Relaxed structures from a DFT study of Fe on Si's site at the Lomer edge dislocation in Si (Fd-3m)

They can include metastable forms and reference structures, such as a clean host or a free molecule. Learned potentials proposed many of the starting structures, and made any amorphous part.

The defect in the dipole's cell (FeSi559, charge +2, net moment 3.9 μB), relaxed in r2SCAN:
560
Lattice="19.118 -19.3038 -1.9265 19.1181 19.3038 1.9234 0 0 15.3992" pbc="T T T"
Si 22.75 -0.602 -0.052
Si 19.195 -17.249 -0.002
Si 21.21 -15.866 -0.004
Si 17.379 -15.843 -0.004
Si 15.889 -11.679 -0.004
Si 19.624 -11.739 -0.004
Si 23.466 -11.732 -0.004
Si 12.112 -11.566 -0.008
Si 25.447 -10.369 -0.003
Si 14.037 -10.298 -0.007
Si 17.779 -10.316 -0.005
Si 21.548 -10.344 -0.004
Si 8.274 -6.47 -0.002
Si 12.112 -6.477 -0.005
Si 15.826 -6.307 -0.004
Si 19.532 -6.186 -0.003
Si 23.398 -6.165 -0.003
Si 27.354 -6.04 -0.002
Si 31.279 -6.042 -0.001
Si 10.194 -5.235 -0.003
Si 6.491 -5.016 -0.001
Si 13.896 -5.025 -0.004
Si 17.58 -4.811 -0.004
Si 21.401 -4.8 -0.004
Si 25.293 -4.744 -0.002
Si 33.335 -4.739 -0.001
Si 29.32 -4.584 0.001
Si 9.009 -1.238 -0.002
Si 11.391 -1.24 -0.003
Si 5.415 -0.759 0
Si 14.985 -0.761 -0.004
Si 1.541 -0.703 0
Si 18.865 -0.693 -0.012
Si 35.897 -0.664 -0.003
Si 26.727 -0.604 0.02
Si 31.951 -0.546 -0.003
Si 18.843 -18.59 1.922
Si 17.576 -14.487 1.921
Si 21.394 -14.495 1.921
Si 19.527 -13.106 1.921
Si 23.394 -13.134 1.922
Si 15.821 -12.99 1.922
Si 10.179 -9.033 1.911
Si 14.045 -9.013 1.919
Si 17.782 -8.979 1.921
Si 21.549 -8.953 1.921
Si 25.448 -8.934 1.922
Si 29.313 -8.929 1.923
Si 12.112 -7.76 1.915
Si 8.259 -7.745 1.923
Si 15.89 -7.622 1.92
Si 19.628 -7.555 1.921
Si 23.469 -7.568 1.922
Si 27.376 -7.486 1.923
Si 10.199 -3.991 1.922
Si 6.59 -3.716 1.924
Si 13.806 -3.724 1.922
Si 17.396 -3.45 1.917
Si 21.232 -3.402 1.9
Si 25.176 -3.34 1.92
Si 33.463 -3.34 1.923
Si 29.334 -3.131 1.932
Si 8.512 -2.472 1.922
Si 11.887 -2.474 1.922
Si 4.99 -2.091 1.924
Si 15.404 -2.096 1.921
Si 19.206 -2.036 1.916
Si 23.09 -1.983 1.909
Si 35.564 -2.016 1.922
Si 27.097 -1.929 1.949
Si 31.568 -1.895 1.924
Si 7.941 1.899 1.923
Si 12.451 1.897 1.923
Si 3.939 2.024 1.924
Si 16.451 2.024 1.923
Si 20.306 2.063 1.926
Si 24.101 2.092 1.914
Si 34.513 2.098 1.921
Si 27.613 2.468 1.919
Si 30.991 2.478 1.921
Si 10.195 3.114 1.923
Si 6.044 3.346 1.923
Si 14.345 3.346 1.924
Si 18.288 3.444 1.923
Si 22.114 3.466 1.912
Si 25.692 3.715 1.924
Si 32.912 3.723 1.92
Si 29.298 3.988 1.919
Si 8.256 7.484 1.924
Si 12.13 7.484 1.924
Si 16.034 7.574 1.926
Si 19.865 7.584 1.937
Si 23.608 7.634 1.93
Si 27.344 7.706 1.897
Si 10.193 8.926 1.924
Si 14.055 8.936 1.925
Si 17.943 8.972 1.931
Si 21.716 8.993 1.925
Si 25.45 9.015 1.922
Si 29.281 8.982 1.905
Si 23.682 13.001 1.924
Si 16.11 13.141 1.926
Si 19.975 13.117 1.926
Si 18.108 14.505 1.925
Si 21.925 14.497 1.925
Si 19.198 -17.249 3.848
Si 21.212 -15.866 3.846
Si 17.382 -15.842 3.846
Si 15.894 -11.676 3.848
Si 19.626 -11.738 3.847
Si 23.467 -11.731 3.847
Si 12.122 -11.559 3.848
Si 25.448 -10.368 3.847
Si 14.044 -10.293 3.847
Si 17.784 -10.312 3.849
Si 21.549 -10.342 3.847
Si 8.278 -6.471 3.848
Si 12.107 -6.488 3.846
Si 15.827 -6.308 3.844
Si 19.538 -6.175 3.838
Si 23.397 -6.162 3.845
Si 27.353 -6.038 3.847
Si 10.196 -5.236 3.847
Si 6.493 -5.018 3.849
Si 13.892 -5.031 3.845
Si 17.58 -4.807 3.843
Si 21.41 -4.781 3.836
Si 25.291 -4.74 3.847
Si 33.335 -4.737 3.848
Si 9.008 -1.24 3.847
Si 11.389 -1.242 3.848
Si 5.416 -0.76 3.85
Si 14.977 -0.764 3.847
Si 18.848 -0.704 3.847
Si 22.721 -0.657 3.846
Si 35.902 -0.664 3.847
Si 26.674 -0.553 3.849
Si 31.959 -0.544 3.848
Si 7.549 0.549 3.848
Si 12.845 0.548 3.848
Si 3.603 0.672 3.848
Si 16.784 0.671 3.848
Si 20.657 0.718 3.848
Si 34.089 0.768 3.846
Si 28.12 1.243 3.847
Si 30.5 1.245 3.847
Si 10.194 4.574 3.849
Si 6.169 4.743 3.848
Si 14.218 4.742 3.849
Si 18.109 4.811 3.85
Si 21.926 4.818 3.845
Si 25.597 5.022 3.848
Si 33.012 5.024 3.845
Si 29.304 5.234 3.845
Si 8.231 6.037 3.849
Si 12.155 6.037 3.849
Si 16.108 6.171 3.849
Si 19.972 6.199 3.848
Si 23.675 6.314 3.849
Si 27.38 6.468 3.844
Si 31.223 6.471 3.844
Si 25.455 10.297 3.849
Si 23.61 11.687 3.848
Si 18.292 15.875 3.85
Si 22.123 15.852 3.85
Si 20.307 17.259 3.848
Si 31.28 -6.043 3.851
Si 29.322 -4.586 3.853
Si 1.543 -0.704 3.85
Si 24.538 0.757 3.853
Si 21.721 10.328 3.85
Si 14.058 10.369 3.85
Si 17.95 10.357 3.855
Si 16.033 11.741 3.852
Si 19.875 11.75 3.85
Si 12.132 11.817 3.851
Si 18.843 -18.591 5.772
Si 17.577 -14.487 5.772
Si 21.394 -14.496 5.771
Si 19.527 -13.106 5.771
Si 23.394 -13.134 5.771
Si 15.82 -12.991 5.772
Si 10.181 -9.031 5.785
Si 14.048 -9.011 5.775
Si 17.789 -8.968 5.772
Si 21.549 -8.949 5.772
Si 25.447 -8.933 5.772
Si 29.312 -8.929 5.772
Si 12.114 -7.759 5.779
Si 8.26 -7.744 5.774
Si 15.892 -7.618 5.773
Si 23.469 -7.564 5.772
Si 19.638 -7.538 5.772
Si 27.375 -7.485 5.772
Si 10.198 -3.991 5.773
Si 6.59 -3.717 5.774
Si 13.804 -3.726 5.77
Si 17.389 -3.454 5.771
Si 21.217 -3.425 5.771
Si 25.168 -3.343 5.771
Si 33.462 -3.34 5.773
Si 29.321 -3.118 5.772
Si 8.511 -2.473 5.772
Si 11.886 -2.475 5.773
Si 4.99 -2.091 5.774
Si 15.4 -2.098 5.771
Si 19.199 -2.046 5.773
Si 23.066 -2.019 5.773
Si 35.565 -2.016 5.772
Si 27.067 -1.903 5.771
Si 31.566 -1.895 5.772
Si 7.942 1.899 5.773
Si 12.449 1.897 5.773
Si 3.94 2.024 5.774
Si 16.449 2.023 5.774
Si 20.306 2.06 5.774
Si 24.102 2.105 5.772
Si 34.516 2.099 5.771
Si 27.619 2.475 5.771
Si 30.996 2.479 5.772
Si 10.195 3.113 5.774
Si 6.044 3.346 5.773
Si 14.344 3.345 5.774
Si 18.289 3.441 5.774
Si 22.115 3.464 5.773
Si 25.7 3.722 5.773
Si 32.916 3.724 5.77
Si 29.305 3.992 5.771
Si 8.256 7.484 5.774
Si 12.131 7.483 5.774
Si 16.036 7.572 5.774
Si 19.877 7.565 5.774
Si 23.606 7.627 5.774
Si 27.372 7.743 5.772
Si 10.193 8.926 5.774
Si 14.057 8.934 5.774
Si 17.952 8.96 5.775
Si 21.718 8.99 5.774
Si 25.451 9.012 5.773
Si 29.303 9.007 5.771
Si 23.684 13 5.774
Si 16.109 13.144 5.775
Si 19.976 13.117 5.775
Si 18.109 14.505 5.774
Si 21.927 14.496 5.774
Si 19.196 -17.249 7.698
Si 21.211 -15.866 7.696
Si 17.379 -15.843 7.696
Si 15.891 -11.677 7.696
Si 19.624 -11.738 7.696
Si 23.466 -11.731 7.696
Si 12.113 -11.565 7.704
Si 25.447 -10.369 7.696
Si 14.038 -10.297 7.7
Si 17.782 -10.312 7.694
Si 21.548 -10.343 7.696
Si 8.275 -6.47 7.7
Si 12.113 -6.476 7.699
Si 15.829 -6.304 7.699
Si 19.54 -6.173 7.705
Si 23.398 -6.162 7.699
Si 27.354 -6.038 7.697
Si 31.281 -6.044 7.694
Si 10.195 -5.235 7.698
Si 6.491 -5.016 7.699
Si 13.897 -5.023 7.698
Si 17.582 -4.805 7.7
Si 21.412 -4.78 7.708
Si 25.292 -4.74 7.696
Si 33.336 -4.739 7.696
Si 29.322 -4.586 7.691
Si 9.008 -1.24 7.697
Si 11.389 -1.242 7.698
Si 5.416 -0.76 7.699
Si 14.977 -0.764 7.697
Si 1.543 -0.704 7.7
Si 18.85 -0.703 7.699
Si 22.724 -0.657 7.699
Si 35.902 -0.664 7.697
Si 26.676 -0.555 7.694
Si 31.959 -0.545 7.696
Si 7.548 0.549 7.698
Si 12.845 0.548 7.698
Si 3.603 0.672 7.698
Si 16.785 0.671 7.698
Si 20.658 0.718 7.699
Si 24.541 0.757 7.692
Si 34.09 0.768 7.695
Si 28.121 1.242 7.694
Si 30.502 1.245 7.696
Si 10.194 4.573 7.699
Si 6.169 4.743 7.698
Si 14.218 4.742 7.699
Si 18.109 4.811 7.699
Si 21.927 4.818 7.701
Si 25.599 5.024 7.694
Si 33.012 5.023 7.697
Si 29.304 5.234 7.698
Si 8.232 6.037 7.699
Si 12.156 6.036 7.699
Si 16.108 6.17 7.699
Si 19.973 6.199 7.7
Si 23.676 6.314 7.699
Si 27.382 6.469 7.699
Si 31.224 6.471 7.697
Si 21.721 10.328 7.699
Si 25.456 10.298 7.697
Si 14.06 10.367 7.699
Si 17.951 10.357 7.695
Si 16.033 11.74 7.697
Si 19.875 11.749 7.699
Si 23.61 11.688 7.699
Si 12.134 11.813 7.699
Si 18.293 15.875 7.699
Si 22.123 15.852 7.699
Si 20.307 17.258 7.698
Si 18.839 -18.591 9.622
Si 17.57 -14.487 9.622
Si 21.39 -14.496 9.621
Si 19.523 -13.107 9.621
Si 23.392 -13.134 9.621
Si 15.814 -12.99 9.621
Si 10.183 -9.022 9.627
Si 14.046 -9.01 9.623
Si 17.783 -8.978 9.62
Si 21.549 -8.952 9.621
Si 25.448 -8.934 9.621
Si 29.313 -8.929 9.621
Si 12.116 -7.753 9.623
Si 8.257 -7.744 9.624
Si 15.891 -7.62 9.622
Si 19.629 -7.555 9.622
Si 23.469 -7.568 9.622
Si 27.376 -7.487 9.621
Si 10.199 -3.989 9.623
Si 6.59 -3.715 9.624
Si 13.809 -3.719 9.623
Si 17.397 -3.447 9.627
Si 21.235 -3.4 9.644
Si 25.178 -3.341 9.623
Si 33.464 -3.342 9.622
Si 29.335 -3.132 9.613
Si 8.511 -2.471 9.623
Si 11.887 -2.474 9.623
Si 4.989 -2.091 9.624
Si 15.406 -2.093 9.624
Si 19.208 -2.035 9.631
Si 23.094 -1.982 9.638
Si 35.565 -2.016 9.622
Si 27.098 -1.931 9.594
Si 31.569 -1.896 9.619
Si 7.941 1.899 9.623
Si 12.451 1.897 9.624
Si 3.939 2.024 9.623
Si 16.452 2.024 9.624
Si 20.309 2.063 9.622
Si 24.108 2.095 9.627
Si 34.513 2.098 9.621
Si 27.615 2.467 9.622
Si 30.993 2.477 9.622
Si 10.195 3.113 9.624
Si 6.044 3.345 9.623
Si 14.345 3.345 9.624
Si 18.29 3.444 9.626
Si 22.118 3.465 9.636
Si 25.698 3.719 9.618
Si 32.914 3.723 9.621
Si 29.299 3.987 9.622
Si 8.256 7.484 9.623
Si 12.13 7.483 9.624
Si 16.035 7.573 9.623
Si 19.866 7.583 9.613
Si 23.609 7.634 9.618
Si 27.346 7.709 9.647
Si 10.193 8.925 9.623
Si 14.056 8.934 9.624
Si 17.944 8.971 9.619
Si 21.717 8.993 9.624
Si 25.451 9.016 9.624
Si 29.283 8.984 9.637
Si 23.682 13.001 9.624
Si 16.11 13.141 9.623
Si 19.975 13.117 9.624
Si 18.109 14.505 9.624
Si 21.925 14.497 9.624
Si 19.185 -17.248 11.547
Si 21.205 -15.866 11.545
Si 17.364 -15.843 11.545
Si 15.89 -11.678 11.546
Si 19.624 -11.739 11.546
Si 23.466 -11.732 11.546
Si 12.115 -11.561 11.548
Si 25.447 -10.369 11.546
Si 14.04 -10.296 11.546
Si 17.78 -10.315 11.545
Si 21.548 -10.344 11.546
Si 8.274 -6.469 11.548
Si 12.112 -6.475 11.547
Si 15.826 -6.306 11.546
Si 19.533 -6.186 11.545
Si 23.398 -6.166 11.546
Si 27.355 -6.041 11.546
Si 31.279 -6.042 11.546
Si 10.194 -5.234 11.547
Si 6.49 -5.015 11.549
Si 13.896 -5.024 11.547
Si 17.58 -4.81 11.547
Si 21.401 -4.8 11.548
Si 25.294 -4.744 11.545
Si 33.335 -4.739 11.547
Si 29.32 -4.584 11.544
Si 9.009 -1.238 11.547
Si 11.391 -1.239 11.548
Si 5.415 -0.76 11.55
Si 14.986 -0.759 11.549
Si 35.897 -0.664 11.548
Si 26.731 -0.607 11.522
Si 31.953 -0.547 11.547
Si 7.548 0.55 11.548
Si 12.85 0.549 11.548
Si 3.601 0.672 11.548
Si 16.797 0.676 11.55
Si 24.681 0.737 11.521
Si 34.082 0.766 11.545
Si 28.12 1.232 11.545
Si 30.496 1.245 11.548
Si 10.194 4.574 11.548
Si 6.168 4.743 11.547
Si 14.218 4.743 11.549
Si 18.106 4.818 11.548
Si 21.892 4.865 11.529
Si 33.003 5.024 11.546
Si 8.23 6.037 11.548
Si 12.155 6.037 11.549
Si 16.104 6.173 11.55
Si 19.947 6.23 11.539
Si 23.668 6.322 11.543
Si 21.719 10.33 11.549
Si 25.451 10.298 11.549
Si 14.058 10.369 11.548
Si 17.95 10.357 11.547
Si 16.033 11.74 11.548
Si 23.608 11.69 11.548
Si 12.132 11.817 11.547
Si 19.873 11.751 11.549
Si 18.293 15.874 11.55
Si 22.123 15.852 11.549
Si 20.306 17.258 11.548
Si 1.541 -0.704 11.55
Si 18.867 -0.69 11.557
Si 22.756 -0.6 11.599
Si 20.676 0.743 11.56
Si 25.532 4.942 11.588
Si 29.281 5.223 11.554
Si 27.331 6.412 11.577
Si 31.206 6.462 11.552
Si 18.839 -18.591 13.472
Si 17.57 -14.487 13.47
Si 21.39 -14.496 13.47
Si 19.523 -13.108 13.47
Si 23.392 -13.134 13.471
Si 15.812 -12.992 13.47
Si 10.183 -9.022 13.47
Si 14.047 -9.01 13.471
Si 17.784 -8.978 13.47
Si 21.55 -8.952 13.471
Si 25.449 -8.934 13.471
Si 29.313 -8.929 13.472
Si 12.116 -7.754 13.47
Si 8.256 -7.744 13.472
Si 15.891 -7.621 13.47
Si 19.63 -7.555 13.471
Si 23.47 -7.568 13.471
Si 27.377 -7.486 13.472
Si 10.197 -3.989 13.472
Si 6.59 -3.715 13.474
Si 13.806 -3.721 13.471
Si 17.392 -3.453 13.471
Si 21.219 -3.43 13.471
Si 25.176 -3.349 13.471
Si 33.462 -3.343 13.473
Si 29.328 -3.131 13.472
Si 8.511 -2.47 13.472
Si 11.886 -2.475 13.472
Si 4.989 -2.09 13.474
Si 15.405 -2.096 13.472
Si 19.204 -2.047 13.472
Si 23.068 -2.026 13.473
Si 35.563 -2.017 13.472
Si 27.088 -1.928 13.471
Si 31.566 -1.898 13.472
Fe 23.795 1.78 13.467
Si 7.942 1.899 13.473
Si 12.463 1.899 13.473
Si 3.935 2.025 13.473
Si 16.485 2.032 13.474
Si 20.412 2.112 13.474
Si 34.488 2.101 13.471
Si 27.51 2.431 13.468
Si 30.946 2.492 13.471
Si 10.2 3.115 13.473
Si 6.042 3.346 13.472
Si 14.362 3.348 13.474
Si 18.331 3.459 13.475
Si 25.437 3.492 13.466
Si 22.215 3.595 13.476
Si 32.882 3.726 13.469
Si 29.209 3.968 13.471
Si 8.256 7.484 13.473
Si 12.129 7.484 13.473
Si 16.033 7.575 13.474
Si 19.866 7.582 13.474
Si 23.601 7.628 13.474
Si 27.354 7.726 13.473
Si 10.193 8.926 13.473
Si 14.054 8.937 13.474
Si 17.944 8.971 13.474
Si 21.715 8.995 13.474
Si 25.444 9.013 13.473
Si 29.29 8.995 13.471
Si 23.681 13.002 13.474
Si 16.11 13.141 13.474
Si 19.975 13.117 13.475
Si 18.108 14.505 13.474
Si 21.925 14.497 13.474
Si 7.548 0.55 15.398
Si 12.85 0.549 15.397
Si 3.602 0.672 15.398
Si 16.795 0.675 15.396
Si 20.672 0.741 15.389
Si 24.669 0.734 15.423
Si 34.082 0.766 15.396
Si 28.116 1.234 15.394
Si 30.493 1.246 15.394
Si 10.193 4.574 15.398
Si 6.168 4.743 15.397
Si 14.217 4.743 15.399
Si 18.105 4.819 15.401
Si 21.887 4.866 15.418
Si 25.525 4.936 15.352
Si 33.001 5.023 15.394
Si 29.279 5.223 15.388
Si 8.23 6.037 15.398
Si 12.154 6.037 15.398
Si 16.103 6.174 15.399
Si 19.945 6.232 15.411
Si 23.664 6.321 15.405
Si 27.325 6.407 15.365
Si 31.204 6.461 15.389
Si 21.719 10.33 15.4
Si 25.451 10.298 15.397
Si 14.057 10.37 15.399
Si 17.95 10.357 15.401
Si 16.033 11.741 15.4
Si 23.607 11.69 15.398
Si 12.131 11.817 15.399
Si 19.873 11.751 15.4
Si 18.292 15.874 15.4
Si 22.122 15.852 15.399
Si 20.306 17.258 15.398
